Relaxed point defects in RbYSe2 (R-3m)

Each is one defect in a periodic cell, named by the atoms that it adds and removes. Nearby atoms may have rearranged, and its site needn't be the most stable one. Unless it was free, the lattice is the bulk crystal's, which may come from another functional.

One Se vacancy (Rb12Se23Y12, charge +2), relaxed in r2SCAN:
47
Lattice="-8.4502 2.4394 -7.948 -2.1126 -8.5378 -7.948 -10.5628 1.2197 7.948" pbc="T T T"
Rb -10.56 -6.094 -15.886
Y -10.554 -3.383 -12.098
Se -6.395 -6.133 -10.368
Se -12.615 -2.461 -10.371
Se -8.512 -2.468 -10.368
Rb -16.906 -4.854 -7.969
Rb -4.246 -4.897 -7.957
Rb -6.367 -1.224 -7.957
Rb -12.739 -4.836 -7.872
Rb -8.394 -4.845 -7.864
Rb -10.536 -1.193 -7.946
Se -12.789 -0.063 -5.606
Se -8.435 -7.325 -5.532
Se -14.819 -3.668 -5.512
Se -10.564 -3.638 -5.531
Se -6.317 -3.644 -5.507
Se -4.145 -7.361 -5.419
Se -19.085 -3.697 -5.434
Se -8.45 0.096 -5.421
Y -10.815 1.076 -4.151
Y -6.098 1.094 -4.149
Y -14.733 -6.097 -3.953
Y -10.539 -6.082 -3.98
Y -6.33 -6.098 -3.97
Y -12.717 -2.484 -3.955
Y -16.918 -2.446 -3.95
Y -8.448 -2.427 -3.971
Y -14.85 1.211 -3.956
Y -4.223 -2.436 -3.934
Se -12.664 -4.879 -2.403
Se -8.436 -4.868 -2.429
Se -14.811 -1.23 -2.407
Se -10.561 -1.169 -2.441
Se -6.328 -1.154 -2.424
Se -2.101 -1.211 -2.414
Se -12.633 2.419 -2.441
Se -16.898 2.453 -2.403
Rb -12.652 0.016 -0.072
Rb -10.547 -3.672 -0.021
Rb -6.378 -3.68 -0.036
Rb -4.19 0.014 0.002
Rb -8.446 -0.074 0.077
Se -12.671 -2.322 2.344
Se -14.687 1.169 2.345
Se -8.476 -2.458 2.435
Se -10.544 1.233 2.41
Y -10.536 -1.17 3.995

One Se vacancy (Rb12Se23Y12, charge +1, atomic moments summing to 0.4 μB), relaxed in r2SCAN:
47
Lattice="-8.4502 2.4394 -7.948 -2.1126 -8.5378 -7.948 -10.5628 1.2197 7.948" pbc="T T T"
Rb -10.561 -6.094 -15.889
Y -10.562 -3.55 -11.993
Se -6.367 -6.112 -10.37
Se -8.48 -2.454 -10.37
Se -12.644 -2.447 -10.372
Rb -16.906 -4.862 -7.958
Rb -4.236 -4.89 -7.954
Rb -6.354 -1.221 -7.955
Rb -12.676 -4.874 -7.94
Rb -8.456 -4.88 -7.938
Rb -10.546 -1.201 -7.946
Se -8.444 -7.319 -5.533
Se -4.191 -7.337 -5.48
Se -19.044 -3.674 -5.487
Se -14.795 -3.661 -5.53
Se -6.334 -3.654 -5.531
Se -10.564 -3.649 -5.533
Se -12.701 -0.011 -5.549
Se -8.452 0.043 -5.48
Y -14.762 -6.095 -3.969
Y -10.553 -6.09 -3.978
Y -6.335 -6.096 -3.976
Y -12.694 -2.46 -3.966
Y -16.907 -2.44 -3.969
Y -8.449 -2.434 -3.977
Y -4.231 -2.44 -3.957
Y -14.817 1.218 -3.966
Y -10.668 1.162 -4.048
Y -6.245 1.17 -4.045
Se -12.671 -4.876 -2.414
Se -8.442 -4.872 -2.426
Se -14.799 -1.223 -2.415
Se -10.56 -1.194 -2.427
Se -6.33 -1.185 -2.424
Se -2.109 -1.215 -2.425
Se -16.899 2.446 -2.413
Se -12.653 2.433 -2.427
Rb -10.553 -3.668 -0.011
Rb -6.35 -3.664 -0.011
Rb -12.673 0.003 -0.023
Rb -8.448 0.001 0.007
Rb -4.202 0.009 0.001
Se -12.669 -2.417 2.397
Se -8.458 -2.44 2.417
Se -14.768 1.218 2.397
Se -10.555 1.227 2.409
Y -10.549 -1.195 3.979

One Y vacancy (Rb12Se24Y11, charge -3), relaxed in r2SCAN:
47
Lattice="-8.4502 2.4394 -7.948 -2.1126 -8.5378 -7.948 -10.5628 1.2197 7.948" pbc="T T T"
Y -10.562 -3.659 -11.926
Se -10.564 -6.103 -10.352
Se -6.372 -6.097 -10.378
Se -8.46 -2.477 -10.378
Se -12.635 -2.446 -10.366
Rb -16.941 -4.865 -8.038
Rb -10.531 -1.149 -7.958
Rb -12.631 -4.902 -7.864
Rb -8.51 -4.918 -7.865
Rb -4.304 -4.873 -7.947
Rb -6.367 -1.299 -7.945
Rb -14.689 -1.168 -7.927
Se -8.285 -7.401 -5.604
Se -19.01 -3.663 -5.553
Se -14.808 -3.654 -5.576
Se -10.548 -3.483 -5.604
Se -4.188 -7.327 -5.524
Se -6.336 -3.663 -5.52
Se -12.662 0.002 -5.49
Se -8.435 0.031 -5.524
Y -14.692 -6.091 -4.001
Y -6.432 -6.114 -3.955
Y -12.626 -2.526 -3.978
Y -8.506 -2.521 -3.955
Y -16.898 -2.443 -3.98
Y -4.223 -2.444 -3.978
Y -10.564 1.213 -3.977
Y -6.334 1.213 -3.977
Y -14.832 1.298 -3.978
Se -14.799 -1.232 -2.467
Se -12.837 -4.805 -2.354
Se -10.557 -1.201 -2.379
Se -6.318 -1.19 -2.419
Se -2.111 -1.223 -2.436
Se -16.912 2.254 -2.353
Se -12.651 2.428 -2.378
Se -8.275 -4.782 -2.324
Rb -12.613 -7.287 -0.092
Rb -10.566 -3.711 -0.091
Rb -12.771 -0.06 -0.03
Rb -4.143 -0.015 -0.01
Rb -8.443 0.043 0.082
Se -10.735 1.115 2.318
Se -12.693 -2.478 2.409
Se -8.453 -2.466 2.372
Se -14.825 1.217 2.41
Y -10.505 -1.149 3.948

One Y vacancy (Rb12Se24Y11, charge -2, atomic moments summing to 0.6 μB), relaxed in r2SCAN:
47
Lattice="-8.4502 2.4394 -7.948 -2.1126 -8.5378 -7.948 -10.5628 1.2197 7.948" pbc="T T T"
Y -10.56 -3.663 -11.926
Se -10.556 -6.099 -10.352
Se -6.36 -6.098 -10.377
Se -8.456 -2.472 -10.378
Se -12.635 -2.443 -10.362
Rb -16.938 -4.868 -8.027
Rb -10.53 -1.158 -7.967
Rb -12.634 -4.898 -7.877
Rb -8.499 -4.91 -7.872
Rb -4.293 -4.878 -7.935
Rb -6.368 -1.29 -7.937
Rb -14.7 -1.176 -7.927
Se -8.301 -7.397 -5.572
Se -19.018 -3.668 -5.553
Se -14.806 -3.654 -5.572
Se -10.551 -3.495 -5.581
Se -4.198 -7.326 -5.526
Se -6.336 -3.664 -5.519
Se -12.654 0.015 -5.508
Se -8.44 0.025 -5.525
Y -14.73 -6.099 -4.009
Y -12.642 -2.489 -3.986
Y -8.487 -2.488 -3.957
Y -16.904 -2.448 -3.991
Y -4.223 -2.443 -3.978
Y -10.558 1.219 -3.965
Y -6.336 1.216 -3.977
Y -14.817 1.261 -3.968
Y -6.393 -6.107 -3.947
Se -12.822 -4.809 -2.384
Se -14.808 -1.244 -2.449
Se -10.561 -1.2 -2.385
Se -6.32 -1.193 -2.414
Se -2.11 -1.223 -2.437
Se -16.909 2.266 -2.375
Se -12.654 2.426 -2.382
Se -8.294 -4.792 -2.349
Rb -12.625 -7.295 -0.085
Rb -10.566 -3.703 -0.078
Rb -12.76 -0.053 -0.029
Rb -4.154 -0.009 -0.021
Rb -8.444 0.035 0.07
Se -10.714 1.125 2.341
Se -12.691 -2.475 2.406
Se -8.448 -2.467 2.379
Se -14.826 1.215 2.405
Y -10.524 -1.18 3.948

One interstitial Se atom (Rb12Se25Y12, charge -2), relaxed in r2SCAN:
49
Lattice="-8.4502 2.4394 -7.948 -2.1126 -8.5378 -7.948 -10.5628 1.2197 7.948" pbc="T T T"
Y -10.585 -3.744 -11.774
Se -6.338 -6.108 -10.336
Se -12.672 -2.394 -10.327
Se -8.456 -2.436 -10.335
Se -10.689 -6.173 -10.211
Rb -4.263 -4.935 -7.97
Rb -6.406 -1.225 -7.968
Rb -21.076 -4.851 -7.877
Rb -16.923 -4.854 -7.914
Rb -8.485 -4.9 -7.907
Rb -12.718 -4.816 -7.913
Rb -14.74 -1.192 -7.914
Rb -10.563 -1.222 -7.92
Se -6.317 -3.647 -5.561
Se -4.242 -7.39 -5.491
Se -8.359 -7.293 -5.491
Se -14.809 -3.674 -5.532
Se -10.497 -3.593 -5.49
Se -12.706 -0.018 -5.494
Se -8.522 0.021 -5.491
Se -19.048 -3.678 -5.438
Y -14.758 -6.213 -4.075
Y -4.082 -2.36 -4.139
Y -6.274 -6.05 -3.965
Y -16.968 -2.479 -3.96
Y -12.675 -2.497 -3.992
Y -8.376 -2.408 -3.966
Y -14.837 1.249 -3.993
Y -10.581 1.211 -3.961
Y -10.44 -6.027 -3.827
Y -6.421 1.242 -3.828
Se -14.858 -1.26 -2.491
Se -12.668 -4.869 -2.384
Se -10.527 -1.283 -2.442
Se -6.293 -1.241 -2.382
Se -16.887 2.44 -2.384
Se -12.713 2.503 -2.441
Se -8.319 -4.802 -2.341
Se -2.078 -1.2 -2.207
Rb -12.733 -0.031 -0.536
Rb -10.554 -3.687 0.035
Rb -8.413 -0.072 0.034
Rb -4.226 0.002 0.028
Se -12.734 -2.949 2.399
Se -8.474 -2.451 2.418
Se -12.609 0.037 2.397
Se -15.256 1.425 2.398
Se -10.048 1.514 2.401
Y -10.648 -1.135 3.874

One interstitial Se atom (Rb12Se25Y12, charge -1, atomic moments summing to 0.7 μB), relaxed in r2SCAN:
49
Lattice="-8.4502 2.4394 -7.948 -2.1126 -8.5378 -7.948 -10.5628 1.2197 7.948" pbc="T T T"
Rb -10.547 -6.09 -15.839
Y -10.598 -3.725 -11.823
Se -10.659 -6.156 -10.265
Se -6.359 -6.109 -10.348
Se -8.471 -2.451 -10.348
Se -12.672 -2.395 -10.337
Rb -4.289 -4.926 -7.959
Rb -12.726 -4.825 -7.951
Rb -6.411 -1.252 -7.96
Rb -16.908 -4.899 -7.898
Rb -8.489 -4.901 -7.906
Rb -14.746 -1.195 -7.906
Rb -10.567 -1.245 -7.911
Se -4.247 -7.367 -5.498
Se -8.396 -7.287 -5.473
Se -19.069 -3.692 -5.491
Se -14.807 -3.692 -5.528
Se -10.509 -3.629 -5.474
Se -6.315 -3.646 -5.529
Se -12.705 -0.017 -5.511
Se -8.504 0.005 -5.498
Y -4.096 -2.365 -4.069
Y -14.77 -6.144 -3.987
Y -6.29 -6.058 -3.959
Y -16.989 -2.49 -3.994
Y -12.678 -2.485 -4.001
Y -8.391 -2.419 -3.96
Y -14.83 1.239 -4.001
Y -10.59 1.204 -3.968
Y -6.412 1.221 -3.876
Y -10.414 -6.013 -3.765
Se -14.902 -1.287 -2.534
Se -12.678 -4.859 -2.364
Se -10.544 -1.268 -2.44
Se -6.297 -1.241 -2.39
Se -16.885 2.427 -2.364
Se -12.709 2.478 -2.44
Se -8.329 -4.81 -2.307
Se -2.102 -1.214 -2.234
Rb -12.851 -0.105 -0.549
Rb -10.582 -3.657 0.049
Rb -8.427 -0.072 -0.003
Rb -4.248 0.01 0.037
Se -12.282 0.232 2.333
Se -12.777 -2.785 2.418
Se -8.49 -2.44 2.418
Se -15.14 1.303 2.417
Se -10.009 1.538 2.395
Y -10.595 -1.18 3.958

One interstitial Rb atom (Rb13Se24Y12, charge +1), relaxed in r2SCAN:
49
Lattice="-8.4502 2.4394 -7.948 -2.1126 -8.5378 -7.948 -10.5628 1.2197 7.948" pbc="T T T"
Y -10.578 -3.692 -11.919
Se -6.372 -6.109 -10.412
Se -8.477 -2.466 -10.411
Se -12.681 -2.448 -10.356
Se -10.59 -6.115 -10.348
Rb -4.252 -5.459 -8.068
Rb -6.855 -0.952 -8.069
Rb -16.904 -4.872 -7.959
Rb -8.448 -4.879 -7.972
Rb -21.094 -4.861 -7.945
Rb -12.644 -4.811 -7.942
Rb -14.818 -1.237 -7.941
Rb -10.63 -1.229 -7.941
Se -8.428 -7.299 -5.558
Se -19.047 -3.68 -5.552
Se -14.79 -3.68 -5.557
Se -10.534 -3.649 -5.56
Se -12.682 -0.004 -5.551
Se -4.238 -7.374 -5.492
Se -6.343 -3.662 -5.523
Se -8.505 0.017 -5.492
Y -14.771 -6.088 -3.993
Y -10.509 -6.066 -3.987
Y -6.347 -6.095 -3.977
Y -16.93 -2.456 -4.035
Y -12.662 -2.45 -4.024
Y -8.451 -2.45 -3.977
Y -14.792 1.234 -4.024
Y -10.593 1.202 -3.965
Y -6.373 1.221 -3.971
Y -4.212 -2.432 -3.837
Se -14.805 -1.232 -2.57
Se -12.64 -4.875 -2.456
Se -16.879 2.469 -2.457
Se -8.433 -4.87 -2.414
Se -10.549 -1.26 -2.443
Se -6.348 -1.222 -2.408
Se -2.077 -1.201 -2.386
Se -12.704 2.469 -2.443
Rb -12.123 0.316 -0.109
Rb -10.558 -3.667 -0.011
Rb -4.266 -0.053 0.006
Rb -8.374 -0.007 0.005
Rb -14.753 -1.198 0.506
Se -12.652 -2.458 2.446
Se -8.47 -2.43 2.389
Se -14.791 1.25 2.446
Se -10.5 1.254 2.465
Y -10.544 -1.213 3.954

One interstitial Y atom (Rb12Se24Y13, charge +3), relaxed in r2SCAN:
49
Lattice="-8.4502 2.4394 -7.948 -2.1126 -8.5378 -7.948 -10.5628 1.2197 7.948" pbc="T T T"
Y -10.609 -3.753 -11.932
Se -6.394 -6.211 -10.464
Se -8.575 -2.432 -10.462
Se -10.602 -6.122 -10.355
Se -12.68 -2.462 -10.384
Rb -4.282 -5.532 -8.146
Rb -6.929 -0.939 -8.146
Rb -8.465 -4.888 -8.002
Rb -16.876 -4.817 -7.966
Rb -21.078 -4.85 -7.923
Rb -12.656 -4.779 -7.909
Rb -14.831 -1.245 -7.894
Rb -10.685 -1.21 -7.9
Se -6.212 -3.586 -5.685
Se -4.245 -7.389 -5.512
Se -8.408 -7.324 -5.538
Se -19.026 -3.666 -5.534
Se -10.547 -3.621 -5.538
Se -8.522 0.019 -5.513
Se -14.793 -3.614 -5.428
Se -12.76 -0.048 -5.416
Y -14.701 -6.071 -3.991
Y -6.329 -6.134 -3.991
Y -10.476 -6.049 -4.003
Y -8.478 -2.414 -3.991
Y -10.608 1.194 -3.963
Y -6.443 1.226 -3.985
Y -16.988 -2.49 -3.938
Y -12.621 -2.469 -3.917
Y -14.786 1.281 -3.917
Y -4.192 -2.419 -3.661
Se -8.37 -4.833 -2.481
Se -12.606 -4.912 -2.442
Se -10.498 -1.259 -2.423
Se -6.36 -1.213 -2.435
Se -2.05 -1.185 -2.394
Se -16.894 2.516 -2.442
Se -12.677 2.516 -2.424
Se -14.804 -1.23 -1.97
Rb -12.099 0.333 -0.165
Rb -10.497 -3.669 -0.018
Rb -4.278 -0.111 0.047
Rb -8.354 -0.032 0.039
Y -14.772 -1.211 0.868
Se -12.774 -2.376 2.28
Se -14.782 1.101 2.279
Se -10.489 1.262 2.442
Se -8.414 -2.466 2.52
Y -10.494 -1.159 3.958

One interstitial Y atom (Rb12Se24Y13, charge +2, atomic moments summing to 0.8 μB), loosely relaxed in r2SCAN:
49
Lattice="-8.4502 2.4394 -7.948 -2.1126 -8.5378 -7.948 -10.5628 1.2197 7.948" pbc="T T T"
Y -10.616 -3.729 -11.93
Se -6.389 -6.194 -10.446
Se -10.598 -6.121 -10.361
Se -12.681 -2.48 -10.368
Se -8.56 -2.441 -10.446
Rb -4.275 -5.493 -8.135
Rb -6.902 -0.947 -8.14
Rb -8.475 -4.895 -7.997
Rb -16.878 -4.804 -7.968
Rb -21.075 -4.849 -7.926
Rb -12.658 -4.793 -7.91
Rb -14.812 -1.233 -7.913
Rb -10.691 -1.202 -7.923
Se -6.298 -3.629 -5.672
Se -4.245 -7.385 -5.524
Se -8.41 -7.337 -5.534
Se -19.023 -3.663 -5.522
Se -10.56 -3.617 -5.532
Se -8.52 0.02 -5.52
Se -14.789 -3.62 -5.434
Se -12.749 -0.042 -5.419
Y -14.722 -6.095 -3.988
Y -10.482 -6.054 -4.007
Y -6.32 -6.112 -3.993
Y -8.444 -2.422 -3.997
Y -10.601 1.202 -3.967
Y -6.424 1.209 -3.979
Y -16.965 -2.479 -3.927
Y -12.637 -2.462 -3.909
Y -14.794 1.264 -3.91
Y -4.199 -2.444 -3.794
Se -8.387 -4.844 -2.473
Se -12.611 -4.914 -2.445
Se -10.496 -1.252 -2.431
Se -6.368 -1.206 -2.425
Se -2.046 -1.182 -2.38
Se -16.897 2.513 -2.446
Se -12.676 2.512 -2.427
Se -14.798 -1.232 -1.975
Rb -12.129 0.313 -0.161
Rb -10.494 -3.669 -0.02
Rb -4.272 -0.123 0.018
Rb -8.363 -0.034 0.035
Y -14.776 -1.193 0.979
Se -12.688 -2.407 2.293
Se -14.775 1.202 2.278
Se -10.496 1.258 2.436
Se -8.413 -2.466 2.515
Y -10.536 -1.171 3.953

Se in place of one Rb atom (Rb11Se25Y12, charge +1), relaxed in r2SCAN:
48
Lattice="-8.4502 2.4394 -7.948 -2.1126 -8.5378 -7.948 -10.5628 1.2197 7.948" pbc="T T T"
Se -12.517 -5.085 -13.547
Y -10.554 -3.587 -11.849
Se -6.42 -6.061 -10.483
Se -10.569 -6.113 -10.399
Se -12.679 -2.465 -10.391
Se -8.428 -2.446 -10.405
Rb -16.958 -4.965 -8.021
Rb -12.682 -4.878 -7.968
Rb -8.465 -4.868 -7.984
Rb -10.49 -1.12 -7.968
Rb -14.77 -1.263 -7.936
Se -2.107 -7.505 -6.988
Se -8.383 -7.294 -5.588
Se -19.157 -3.863 -5.591
Se -14.853 -3.666 -5.553
Se -10.574 -3.683 -5.561
Se -6.339 -3.683 -5.563
Se -8.457 -0.073 -5.479
Se -12.65 -0.036 -5.541
Y -14.805 -6.124 -3.998
Y -10.607 -6.134 -4.008
Y -12.676 -2.499 -4.014
Y -8.466 -2.497 -3.996
Y -4.198 -2.45 -4.003
Y -14.767 1.255 -4.042
Y -6.448 -5.999 -3.931
Y -16.772 -2.326 -3.915
Y -10.534 1.025 -3.908
Y -6.381 1.024 -3.903
Se -12.695 -4.92 -2.468
Se -2.108 -1.224 -2.475
Se -16.877 2.43 -2.496
Se -12.603 2.472 -2.535
Se -8.481 -4.912 -2.406
Se -10.579 -1.323 -2.382
Se -6.336 -1.325 -2.382
Se -14.753 -1.182 -2.415
Rb -14.788 -3.675 -0.061
Rb -4.143 -0.03 -0.082
Rb -10.599 -3.704 -0.019
Rb -12.682 0.01 -0.005
Rb -8.436 -0.012 -0.003
Rb -16.983 0.122 -0.018
Se -12.671 -2.474 2.411
Se -8.445 -2.466 2.378
Se -14.822 1.189 2.404
Se -10.578 1.214 2.364
Y -10.552 -1.185 3.952

Se in place of one Rb atom (Rb11Se25Y12, charge +3), relaxed in r2SCAN:
48
Lattice="-8.4502 2.4394 -7.948 -2.1126 -8.5378 -7.948 -10.5628 1.2197 7.948" pbc="T T T"
Y -10.374 -3.61 -11.989
Se -10.601 -6.058 -10.506
Se -12.686 -2.55 -10.535
Se -8.411 -2.445 -10.359
Se -6.348 -6.094 -10.336
Rb -12.676 -4.92 -7.963
Rb -8.579 -4.892 -7.982
Rb -14.776 -1.278 -7.952
Rb -16.886 -4.937 -7.903
Rb -10.567 -1.376 -7.911
Se -3.703 -7.594 -6.374
Se -18.914 -3.667 -5.557
Se -6.497 -3.738 -5.573
Se -8.415 -0.071 -5.573
Se -12.662 0.079 -5.634
Se -8.484 -7.28 -5.517
Se -14.697 -3.707 -5.408
Se -10.697 -3.727 -5.366
Y -4.489 -2.603 -4.101
Y -12.699 -2.172 -4.083
Y -10.467 1.155 -4.086
Y -16.857 -2.449 -3.954
Y -8.547 -2.422 -3.951
Y -6.336 1.211 -3.999
Y -14.756 1.254 -3.98
Y -10.553 -6.188 -3.931
Y -14.857 -6.089 -3.937
Y -6.597 -6.007 -3.83
Se -12.56 2.487 -2.58
Se -6.358 -1.278 -2.436
Se -14.738 -1.165 -2.423
Se -10.611 -1.171 -2.433
Se -16.837 2.426 -2.371
Se -8.556 -4.853 -2.315
Se -12.705 -5.266 -1.908
Se -1.771 -1.036 -1.892
Se -12.997 -7.134 -0.389
Rb -14.86 -3.463 0.006
Rb -8.487 0.028 -0.015
Rb -4.415 0.041 -0.034
Rb -16.903 0.065 0.006
Rb -12.655 0.088 0.012
Rb -10.568 -3.579 0.126
Se -8.395 -2.426 2.426
Se -12.671 -2.301 2.549
Se -14.724 1.137 2.537
Se -10.601 1.226 2.551
Y -10.405 -1.247 3.994

Se in place of one Rb atom (Rb11Se25Y12, charge -1), relaxed in r2SCAN:
48
Lattice="-8.4502 2.4394 -7.948 -2.1126 -8.5378 -7.948 -10.5628 1.2197 7.948" pbc="T T T"
Y -10.664 -3.677 -11.899
Se -6.374 -6.1 -10.414
Se -8.466 -2.469 -10.401
Se -10.598 -6.125 -10.313
Se -12.705 -2.426 -10.334
Rb -17.046 -4.893 -7.981
Rb -12.723 -4.879 -7.959
Rb -8.423 -4.874 -7.97
Rb -10.481 -1.084 -7.966
Rb -6.461 -1.047 -7.959
Rb -14.806 -1.258 -7.946
Se -20.184 -4.039 -7.505
Se -8.444 -7.337 -5.585
Se -14.842 -3.671 -5.571
Se -10.57 -3.658 -5.59
Se -6.332 -3.675 -5.561
Se -12.688 -0.014 -5.558
Se -4.314 -7.346 -5.409
Se -19.089 -3.749 -5.402
Se -8.487 -0.03 -5.444
Y -14.807 -6.127 -4.018
Y -10.587 -6.128 -4.01
Y -6.387 -6.11 -3.96
Y -12.689 -2.47 -4.02
Y -8.473 -2.475 -3.995
Y -4.225 -2.456 -3.997
Y -16.844 -2.403 -3.95
Y -14.803 1.216 -4.004
Y -10.596 1.205 -3.952
Y -6.397 1.092 -3.906
Se -12.696 -4.902 -2.56
Se -2.118 -1.223 -2.486
Se -16.917 2.406 -2.547
Se -8.488 -4.89 -2.436
Se -6.339 -1.292 -2.372
Se -14.8 -1.248 -2.406
Se -10.611 -1.245 -2.434
Se -12.738 2.412 -2.39
Rb -10.544 -3.569 -0.053
Rb -14.616 -3.936 0.002
Rb -12.747 -0.035 0
Rb -8.46 -0.035 -0.008
Rb -4.064 -0.007 -0.011
Se -10.593 1.19 2.346
Se -12.702 -2.487 2.411
Se -8.46 -2.479 2.39
Se -14.851 1.199 2.409
Y -10.586 -1.228 3.948

Se in place of one Rb atom (Rb11Se25Y12, charge -3), loosely relaxed in r2SCAN:
48
Lattice="-8.4502 2.4394 -7.948 -2.1126 -8.5378 -7.948 -10.5628 1.2197 7.948" pbc="T T T"
Y -10.565 -3.622 -11.885
Se -10.578 -6.104 -10.427
Se -6.277 -6.082 -10.364
Se -8.412 -2.401 -10.37
Se -12.66 -2.358 -10.263
Rb -12.679 -4.873 -8.007
Rb -8.41 -4.856 -7.965
Rb -6.492 -0.987 -7.972
Rb -17.096 -4.944 -7.939
Rb -14.812 -1.243 -7.93
Rb -10.473 -1.16 -7.942
Se -9.479 1.792 -7.261
Se -8.446 -7.288 -5.56
Se -14.802 -3.67 -5.579
Se -12.742 -0.048 -5.575
Se -10.531 -3.677 -5.546
Se -6.362 -3.666 -5.511
Se -18.999 -3.668 -5.442
Se -4.319 -6.906 -5.342
Se -8.141 -0.304 -5.276
Y -10.326 1.351 -4.645
Y -14.774 -6.125 -4.011
Y -10.577 -6.111 -4
Y -16.898 -2.438 -3.999
Y -12.639 -2.427 -3.982
Y -4.222 -2.443 -3.983
Y -14.754 1.241 -3.997
Y -6.385 -6.054 -3.857
Y -6.301 1.189 -3.911
Y -8.434 -2.525 -3.825
Se -2.111 -1.225 -2.604
Se -12.678 -4.892 -2.521
Se -16.901 2.44 -2.532
Se -12.671 2.424 -2.469
Se -14.802 -1.218 -2.411
Se -10.578 -1.237 -2.438
Se -8.528 -4.946 -2.283
Se -6.235 -1.264 -2.294
Rb -12.674 0.006 -0.07
Rb -8.443 -0.015 -0.06
Rb -14.685 -3.805 -0.036
Rb -10.713 -3.839 0.014
Rb -4.079 0.052 0.002
Se -10.545 1.23 2.328
Se -8.462 -2.454 2.364
Se -12.668 -2.434 2.375
Se -14.784 1.217 2.383
Y -10.575 -1.199 3.93

Se in place of one Rb atom (Rb11Se25Y12, charge -2, atomic moments summing to 0.7 μB), relaxed in r2SCAN:
48
Lattice="-8.4502 2.4394 -7.948 -2.1126 -8.5378 -7.948 -10.5628 1.2197 7.948" pbc="T T T"
Y -10.566 -3.627 -11.921
Se -10.568 -6.1 -10.43
Se -6.297 -6.097 -10.37
Se -8.432 -2.413 -10.379
Se -12.662 -2.379 -10.302
Rb -12.683 -4.872 -8.005
Rb -8.422 -4.869 -7.965
Rb -10.485 -1.133 -7.965
Rb -17.079 -4.929 -7.948
Rb -14.807 -1.231 -7.942
Se -9.335 1.78 -6.944
Se -8.447 -7.3 -5.563
Se -14.802 -3.668 -5.578
Se -10.544 -3.673 -5.555
Se -12.725 -0.035 -5.577
Se -6.363 -3.666 -5.509
Se -18.988 -3.646 -5.46
Se -4.353 -6.968 -5.408
Se -8.199 -0.294 -5.389
Y -10.402 1.314 -4.396
Y -14.772 -6.115 -4.009
Y -10.59 -6.119 -4.003
Y -16.891 -2.433 -3.998
Y -12.655 -2.434 -3.999
Y -4.228 -2.436 -3.989
Y -14.767 1.235 -4.007
Y -6.3 1.213 -3.956
Y -6.398 -6.057 -3.884
Y -8.45 -2.53 -3.868
Se -2.112 -1.223 -2.555
Se -12.684 -4.886 -2.503
Se -10.571 -1.192 -2.477
Se -16.904 2.433 -2.511
Se -12.657 2.419 -2.478
Se -14.79 -1.218 -2.425
Se -8.53 -4.931 -2.318
Se -6.274 -1.233 -2.345
Rb -12.664 0.01 -0.067
Rb -8.444 -0.009 -0.055
Rb -10.693 -3.79 0.002
Rb -14.718 -3.733 -0.043
Rb -4.028 0.001 -0.003
Rb -16.955 0.124 -0.05
Se -10.554 1.224 2.339
Se -12.677 -2.428 2.38
Se -8.465 -2.45 2.368
Se -14.782 1.218 2.382
Y -10.568 -1.202 3.938

Se in place of one Y atom (Rb12Se25Y11, charge -1), relaxed in r2SCAN:
48
Lattice="-8.4502 2.4394 -7.948 -2.1126 -8.5378 -7.948 -10.5628 1.2197 7.948" pbc="T T T"
Y -10.544 -3.655 -11.925
Se -10.572 -6.096 -10.366
Se -6.443 -6.08 -10.353
Se -12.688 -2.454 -10.389
Se -8.437 -2.404 -10.355
Rb -16.888 -4.892 -7.976
Rb -12.686 -4.869 -7.929
Rb -8.508 -4.929 -7.867
Rb -10.555 -1.307 -7.937
Rb -4.459 -4.763 -7.837
Se -8.01 -7.544 -5.808
Se -4.11 -7.34 -5.545
Se -19.002 -3.667 -5.539
Se -14.814 -3.644 -5.519
Se -6.386 -3.61 -5.496
Se -12.614 -0.123 -5.533
Se -8.461 -0.035 -5.542
Se -10.629 -3.785 -5.388
Y -6.332 -6.18 -4.087
Y -14.716 1.266 -4.116
Se -10.562 -6.096 -3.981
Y -16.912 -2.413 -3.966
Y -4.222 -2.44 -3.977
Y -10.554 1.191 -3.987
Y -6.347 1.215 -3.976
Y -14.791 -6.022 -3.868
Y -8.496 -2.48 -3.94
Y -12.739 -2.486 -3.836
Se -8.521 -5.011 -2.543
Se -2.059 -1.272 -2.457
Se -10.542 -1.208 -2.362
Se -6.348 -1.241 -2.413
Se -14.846 -1.104 -2.423
Se -12.645 2.424 -2.43
Se -13.112 -4.657 -2.148
Rb -12.612 -7.27 -0.089
Rb -10.618 -3.728 -0.07
Rb -3.983 -0.12 -0.115
Rb -6.373 -3.679 -0.025
Rb -12.642 0.013 0.014
Rb -16.905 0.084 -0.016
Rb -8.39 0.068 0.065
Se -8.463 -2.452 2.359
Se -12.663 -2.423 2.405
Se -14.772 1.232 2.431
Se -10.485 1.352 2.538
Y -10.516 -1.183 3.933
Se -8.383 0.119 5.376

Se in place of one Y atom (Rb12Se25Y11, charge -3), relaxed in r2SCAN:
48
Lattice="-8.4502 2.4394 -7.948 -2.1126 -8.5378 -7.948 -10.5628 1.2197 7.948" pbc="T T T"
Y -10.525 -3.622 -11.91
Se -6.303 -6.075 -10.383
Se -8.416 -2.429 -10.38
Se -10.512 -6.074 -10.341
Se -12.6 -2.417 -10.338
Rb -16.854 -4.848 -7.974
Rb -10.481 -1.106 -7.951
Rb -8.458 -4.888 -7.86
Rb -12.569 -4.845 -7.893
Rb -4.366 -4.836 -7.86
Rb -6.375 -1.372 -7.856
Rb -14.661 -1.151 -7.905
Se -8.221 -7.382 -5.599
Se -14.727 -3.66 -5.557
Se -18.985 -3.646 -5.551
Se -10.5 -3.435 -5.604
Se -4.149 -7.301 -5.5
Se -6.323 -3.652 -5.451
Se -12.617 0.036 -5.486
Se -8.395 0.057 -5.497
Se -11.832 -6.843 -4.405
Y -14.564 -6.078 -3.972
Y -12.579 -2.48 -3.963
Y -16.896 -2.438 -4.007
Y -4.185 -2.415 -3.958
Y -10.521 1.245 -3.963
Y -6.28 1.229 -3.961
Y -14.779 1.315 -3.963
Y -6.399 -6.096 -3.916
Y -8.483 -2.494 -3.917
Se -14.833 -1.257 -2.553
Se -10.523 -1.156 -2.354
Se -6.283 -1.169 -2.389
Se -2.069 -1.201 -2.427
Se -12.603 2.443 -2.358
Se -8.264 -4.771 -2.295
Se -12.857 -4.602 -2.163
Se -16.748 2.135 -2.154
Rb -13.017 -0.182 -0.245
Rb -12.551 -7.249 -0.085
Rb -10.516 -3.628 -0.024
Rb -4.086 0.013 -0.005
Rb -8.363 0.067 0.053
Se -11.113 0.891 1.833
Se -12.673 -2.454 2.44
Se -8.416 -2.394 2.385
Se -14.796 1.228 2.435
Y -10.425 -1.05 3.977
